Relaxed structures: R-3m RbTbS2(10-14) on Fm-3m SrO(100)

4 cells of RbTbS2(10-14) on 11 of SrO(100), with [1-210] along [01-3]; the film is strained by +2.5% and −2.1% in the plane and +0.2% along its normal. The learned potential PET-MAD placed the film on the substrate, for up to three pairs of terminations. DFT then relaxed up to 6 Å on each side of the interface, with the rest of the substrate held and the rest of the film rigid, and the same atoms of each slab alone.

The interface (77 O, 28 Rb, 56 S, 77 Sr and 28 Tb atoms), relaxed in r2SCAN+rVV10:
266
Lattice="3.6408 7.2816 0 -14.5632 10.9224 0 0 0 50.4" pbc="T T F"
Sr 0 0 6.88
Sr -3.641 3.641 6.88
Sr 0 3.641 6.88
Sr -7.282 7.282 6.88
Sr -3.641 7.282 6.88
Sr 0 7.282 6.88
Sr -10.923 10.922 6.88
Sr -7.282 10.922 6.88
Sr -3.641 10.922 6.88
Sr -10.923 14.563 6.88
Sr -7.282 14.563 6.88
O -1.821 1.816 6.951
O -5.462 5.457 6.951
O -1.821 5.457 6.951
O 1.819 5.457 6.951
O -9.103 9.098 6.951
O -5.462 9.098 6.951
O -1.822 9.098 6.951
O -12.744 12.738 6.951
O -9.103 12.738 6.951
O -5.462 12.738 6.951
O -9.103 16.379 6.951
O -0.001 0.001 9.431
Sr -1.82 1.822 9.43
O -3.642 3.642 9.431
O -0.001 3.642 9.431
Sr -5.461 5.463 9.43
Sr -1.82 5.463 9.43
Sr 1.821 5.463 9.43
O -7.283 7.283 9.431
O -3.642 7.283 9.431
O -0.001 7.283 9.431
Sr -9.102 9.104 9.43
Sr -5.461 9.104 9.43
Sr -1.82 9.104 9.43
O -10.924 10.924 9.431
O -7.283 10.924 9.431
O -3.642 10.924 9.431
Sr -12.742 12.744 9.43
Sr -9.102 12.744 9.43
Sr -5.461 12.744 9.43
O -10.924 14.565 9.431
O -7.283 14.565 9.431
Sr -9.102 16.385 9.43
Sr 0 0 12.011
O -1.82 1.82 12.011
Sr -3.641 3.641 12.011
Sr 0 3.641 12.011
O -5.461 5.461 12.011
O -1.82 5.461 12.011
O 1.82 5.461 12.011
Sr -7.282 7.282 12.011
Sr -3.641 7.282 12.011
Sr 0 7.282 12.011
O -9.102 9.102 12.011
O -5.461 9.102 12.011
O -1.82 9.102 12.011
Sr -10.922 10.922 12.011
Sr -7.282 10.922 12.011
Sr -3.641 10.922 12.011
O -12.743 12.743 12.011
O -9.102 12.743 12.011
O -5.461 12.743 12.011
Sr -10.922 14.563 12.011
Sr -7.282 14.563 12.011
O -9.102 16.384 12.011
O 0 0 14.586
Sr -1.82 1.82 14.586
O -3.641 3.641 14.586
O 0 3.641 14.586
Sr -5.461 5.461 14.586
Sr -1.82 5.461 14.586
Sr 1.82 5.461 14.586
O -7.282 7.282 14.586
O -3.641 7.282 14.586
O 0 7.282 14.586
Sr -9.102 9.102 14.586
Sr -5.461 9.102 14.586
Sr -1.82 9.102 14.586
O -10.922 10.922 14.586
O -7.282 10.922 14.586
O -3.641 10.922 14.586
Sr -12.743 12.743 14.586
Sr -9.102 12.743 14.586
Sr -5.461 12.743 14.586
O -10.922 14.563 14.586
O -7.282 14.563 14.586
Sr -9.102 16.384 14.586
Sr 0 0 17.16
O -1.82 1.82 17.16
Sr -3.641 3.641 17.16
Sr 0 3.641 17.16
O -5.461 5.461 17.16
O -1.82 5.461 17.16
O 1.82 5.461 17.16
Sr -7.282 7.282 17.16
Sr -3.641 7.282 17.16
Sr 0 7.282 17.16
O -9.102 9.102 17.16
O -5.461 9.102 17.16
O -1.82 9.102 17.16
Sr -10.922 10.922 17.16
Sr -7.282 10.922 17.16
Sr -3.641 10.922 17.16
O -12.743 12.743 17.16
O -9.102 12.743 17.16
O -5.461 12.743 17.16
Sr -10.922 14.563 17.16
Sr -7.282 14.563 17.16
O -9.102 16.384 17.16
Sr -1.828 1.796 19.718
O -3.664 3.575 19.726
O -0.005 3.667 19.717
Sr -5.433 5.449 19.719
Sr -1.846 5.483 19.706
O -7.264 7.257 19.701
O -3.629 7.35 19.749
Sr -9.109 9.084 19.685
Sr -5.45 9.13 19.75
Sr -1.822 9.097 19.69
Sr -12.734 12.776 19.731
Sr -9.126 12.754 19.73
Sr -9.076 16.372 19.712
Sr 1.825 5.486 19.771
O -0.035 7.301 19.75
O -14.487 10.873 19.784
O -10.928 10.927 19.77
O -3.601 10.897 19.77
O -7.346 10.971 19.778
Sr -5.465 12.708 19.756
O -7.353 14.52 19.762
O -10.858 14.606 19.798
O -9.048 8.974 22.011
O -1.737 1.729 22.113
O -1.916 5.446 22.087
O -5.401 5.474 22.134
O -12.8 12.858 22.112
Sr -0.099 3.665 22.204
O 1.805 5.52 22.244
Sr -7.236 7.267 22.164
O -5.52 9.166 22.196
O -5.405 12.675 22.21
Sr -3.583 3.63 22.316
Sr -14.493 11.036 22.338
Sr 0.002 7.208 22.404
Sr -3.702 7.286 22.38
Sr -7.361 10.796 22.377
Sr -10.899 10.916 22.354
Sr -3.613 11.001 22.411
Sr -7.133 14.479 22.412
Sr -11.063 14.641 22.478
O -1.835 9.114 22.932
O -9.386 12.793 22.883
O -8.801 16.375 22.954
S -9.183 10.086 25.036
S -2.793 2.873 25.168
S -0.962 6.446 25.234
Tb -11.943 9.089 25.174
Tb -1.717 9.072 25.162
Tb -9.662 12.696 25.157
S -7.223 13.815 25.295
Rb -5.752 10.896 25.412
S -12.52 11.716 25.417
Rb 0.606 3.598 25.494
Rb 2.28 7.227 25.454
Rb -7.679 7.277 25.509
S -4.327 7.972 25.481
S -2.506 11.714 25.51
S -10.799 15.255 25.499
Tb -3.469 5.4 25.669
S -11.811 9.06 28.064
S -1.78 9.062 28.103
S -9.93 12.685 28.076
S -3.572 5.406 28.249
Tb -4.33 8.077 28.341
Rb -8.532 9.838 28.285
Tb -2.562 11.643 28.332
Tb -12.494 11.668 28.26
Tb -10.693 15.288 28.313
Rb -2.077 2.539 28.379
Rb -0.218 6.252 28.402
Rb -6.688 13.523 28.413
S 3.077 7.014 28.536
S -5.146 10.669 28.533
S 1.243 3.376 28.556
S -6.925 7.022 28.556
S -4.316 8.023 31.097
S -12.508 11.663 31.097
S -2.496 11.663 31.097
S -10.688 15.304 31.097
Tb 1.274 3.348 31.317
Rb -2.824 5.171 31.32
Tb -6.918 6.988 31.317
Tb 3.094 6.988 31.317
Rb -11.016 8.812 31.32
Rb -1.003 8.812 31.32
Tb -5.098 10.629 31.317
Rb -9.195 12.453 31.32
S -1.329 2.319 31.541
S 0.492 5.96 31.541
S -7.7 9.601 31.541
S -5.88 13.241 31.541
S 1.274 3.313 34.096
S -6.918 6.954 34.096
S 3.094 6.954 34.096
S -5.098 10.595 34.096
Tb -1.328 2.279 34.317
Rb -5.425 4.103 34.319
Tb 0.492 5.92 34.317
Rb -3.605 7.744 34.319
Tb -7.699 9.56 34.317
Rb -11.797 11.384 34.319
Tb -5.879 13.201 34.317
Rb -9.976 15.025 34.319
S -2.11 4.891 34.541
S -10.302 8.532 34.541
S -0.289 8.532 34.541
S -8.481 12.173 34.541
S -1.328 2.245 37.095
S 0.493 5.885 37.095
S -7.699 9.526 37.095
S -5.879 13.167 37.095
Tb -2.109 4.851 37.316
Rb -6.207 6.675 37.318
Tb -10.301 8.492 37.316
Tb -0.289 8.492 37.316
Rb -4.386 10.316 37.318
Tb -8.48 12.133 37.316
Rb -12.578 13.957 37.318
Rb -10.758 17.597 37.318
S -4.712 3.822 37.54
S -2.891 7.463 37.54
S -11.083 11.104 37.54
S -9.263 14.745 37.54
S -2.09 4.836 40.105
S -10.282 8.476 40.105
S -0.27 8.476 40.105
S -8.462 12.117 40.105
Rb -0.636 2.006 40.323
Tb -4.654 3.804 40.316
Rb 1.184 5.646 40.323
Tb -2.834 7.445 40.316
Rb -7.007 9.287 40.323
Tb -11.026 11.086 40.316
Rb -5.187 12.928 40.323
Tb -9.206 14.726 40.316
S -5.46 6.449 40.424
S -3.64 10.09 40.424
S -11.832 13.73 40.424
S -10.011 17.371 40.424
S -4.75 3.845 43.072
Tb -5.564 6.482 43.059
S -2.93 7.486 43.072
Tb -3.744 10.123 43.059
S -11.121 11.127 43.072
Tb -11.935 13.764 43.059
S -9.301 14.768 43.072
Tb -10.115 17.405 43.059
S 0.174 1.772 43.488
Rb -1.416 4.633 43.535
S 1.994 5.413 43.488
Rb -9.608 8.274 43.535
Rb 0.405 8.274 43.535
S -6.198 9.054 43.488
Rb -7.787 11.914 43.535
S -4.377 12.694 43.488

The strained slab of R-3m RbTbS2(10-14) alone (28 Rb, 56 S and 28 Tb atoms), relaxed in r2SCAN+rVV10:
112
Lattice="3.6408 7.2816 0 -14.5632 10.9224 0 0 0 32" pbc="T T F"
S -2.809 2.782 6.829
Rb 0.595 3.57 6.771
S -0.989 6.423 6.829
Rb -7.597 7.211 6.771
Rb 2.415 7.211 6.771
S -9.181 10.064 6.829
Rb -5.777 10.852 6.771
S -7.36 13.705 6.829
S -4.269 8.003 7.237
S -12.461 11.644 7.237
S -2.449 11.644 7.237
S -10.64 15.285 7.237
Tb -3.456 5.361 7.254
Tb -11.647 9.002 7.254
Tb -1.635 9.002 7.254
Tb -9.827 12.643 7.254
S -3.552 5.393 9.888
S -11.743 9.034 9.888
S -1.731 9.034 9.888
S -9.923 12.675 9.888
Rb -2.009 2.557 10
Rb -0.189 6.197 10
Tb -4.367 8.039 10
Rb -8.381 9.838 10
Tb -12.559 11.68 10
Tb -2.547 11.68 10
Rb -6.56 13.479 10
Tb -10.739 15.32 10
S 1.258 3.372 10.204
S -6.934 7.012 10.204
S 3.078 7.012 10.204
S -5.113 10.653 10.204
S -4.308 8.02 12.781
S -12.5 11.661 12.781
S -2.487 11.661 12.781
S -10.679 15.302 12.781
Tb 1.282 3.345 13.002
Rb -2.815 5.169 13.004
Tb -6.91 6.986 13.002
Tb 3.103 6.986 13.002
Rb -11.007 8.81 13.004
Rb -0.995 8.81 13.004
Tb -5.089 10.627 13.002
Rb -9.187 12.451 13.004
S -1.32 2.317 13.226
S 0.5 5.957 13.226
S -7.692 9.598 13.226
S -5.871 13.239 13.226
S 1.282 3.311 15.781
S -6.909 6.952 15.781
S 3.103 6.952 15.781
S -5.089 10.592 15.781
Tb -1.319 2.276 16.001
Rb -5.417 4.1 16.003
Tb 0.501 5.917 16.001
Rb -3.596 7.741 16.003
Tb -7.691 9.558 16.001
Rb -11.788 11.382 16.003
Tb -5.87 13.199 16.001
Rb -9.968 15.023 16.003
S -2.101 4.889 16.225
S -10.293 8.53 16.225
S -0.281 8.53 16.225
S -8.473 12.17 16.225
S -1.319 2.242 18.78
S 0.501 5.883 18.78
S -7.691 9.524 18.78
S -5.87 13.165 18.78
Tb -2.101 4.849 19
Rb -6.198 6.673 19.003
Tb -10.292 8.489 19
Tb -0.28 8.489 19
Rb -4.378 10.313 19.003
Tb -8.472 12.13 19
Rb -12.569 13.954 19.003
Rb -10.749 17.595 19.003
S -4.703 3.82 19.224
S -2.883 7.461 19.224
S -11.075 11.102 19.224
S -9.254 14.742 19.224
S -2.082 4.833 21.789
S -10.274 8.474 21.789
S -0.261 8.474 21.789
S -8.453 12.115 21.789
Rb -0.627 2.003 22.007
Tb -4.646 3.802 22.001
Rb 1.193 5.644 22.007
Tb -2.826 7.443 22.001
Rb -6.999 9.285 22.007
Tb -11.017 11.083 22.001
Rb -5.178 12.926 22.007
Tb -9.197 14.724 22.001
S -5.452 6.447 22.108
S -3.631 10.087 22.108
S -11.823 13.728 22.108
S -10.003 17.369 22.108
Tb -5.555 6.48 24.743
Tb -3.735 10.121 24.743
Tb -11.927 13.761 24.743
Tb -10.106 17.402 24.743
S -4.742 3.843 24.757
S -2.921 7.484 24.757
S -11.113 11.124 24.757
S -9.293 14.765 24.757
S 0.182 1.77 25.172
Rb -1.407 4.63 25.22
S 2.003 5.411 25.172
Rb -9.599 8.271 25.22
Rb 0.413 8.271 25.22
S -6.189 9.051 25.172
Rb -7.779 11.912 25.22
S -4.369 12.692 25.172
